Relaxed structures: P-3m1 Ta2C(0001) on P63/mmc WS2(0001)

1 cell of Ta2C(0001) on 1 of WS2(0001), with [1-210] along [11-20]; the film is strained by +2.1% and +2.1% in the plane and −1.2% along its normal. The learned potential PET-MAD placed the film on the substrate, for up to three pairs of terminations. DFT then relaxed up to 6 Å on each side of the interface, with the rest of the substrate held and the rest of the film rigid, and the same atoms of each slab alone.

The interface (3 C, 8 S, 6 Ta and 4 W atoms), relaxed in r2SCAN+rVV10:
21
Lattice="3.1674 0 0 -1.5837 2.7431 0 0 0 50.4" pbc="T T F"
S 1.585 0.913 7.062
W -0.001 1.827 8.624
S 1.584 0.914 10.186
S 0 1.829 13.239
W 1.584 0.914 14.801
S 0 1.829 16.363
S 1.584 0.914 19.449
W 0 1.829 21.01
S 1.584 0.914 22.572
S 0.028 1.84 25.601
W 1.614 0.925 27.157
S 0.03 1.839 28.75
Ta 0.034 1.842 31.262
C 1.611 0.932 32.46
Ta 0.017 0.024 33.687
Ta 0.043 1.838 36.134
C 1.627 0.924 37.359
Ta 0.043 0.009 38.584
Ta 0.042 1.846 41
C 1.626 0.93 42.2
Ta 0.041 0.012 43.423

The slab of P63/mmc WS2(0001) alone (8 S and 4 W atoms), relaxed in r2SCAN+rVV10:
12
Lattice="3.1674 0 0 -1.5837 2.7431 0 0 0 35.84" pbc="T T F"
S 1.585 0.913 7.077
W -0.001 1.827 8.639
S 1.584 0.914 10.201
S 0 1.829 13.254
W 1.584 0.914 14.815
S 0 1.829 16.377
S 1.584 0.914 19.463
W 0 1.829 21.025
S 1.584 0.914 22.587
S 0.002 1.83 25.638
W 1.585 0.915 27.202
S 0.001 1.831 28.763

The strained slab of P-3m1 Ta2C(0001) alone (3 C and 6 Ta atoms), relaxed in r2SCAN+rVV10:
9
Lattice="3.1674 0 0 -1.5837 2.7431 0 0 0 25.6" pbc="T T F"
Ta 0.026 1.855 6.714
C 1.601 0.945 7.903
Ta 0.009 0.036 9.129
Ta 0.038 1.848 11.574
C 1.622 0.934 12.799
Ta 0.038 0.019 14.025
Ta 0.037 1.855 16.44
C 1.62 0.94 17.64
Ta 0.035 0.022 18.863
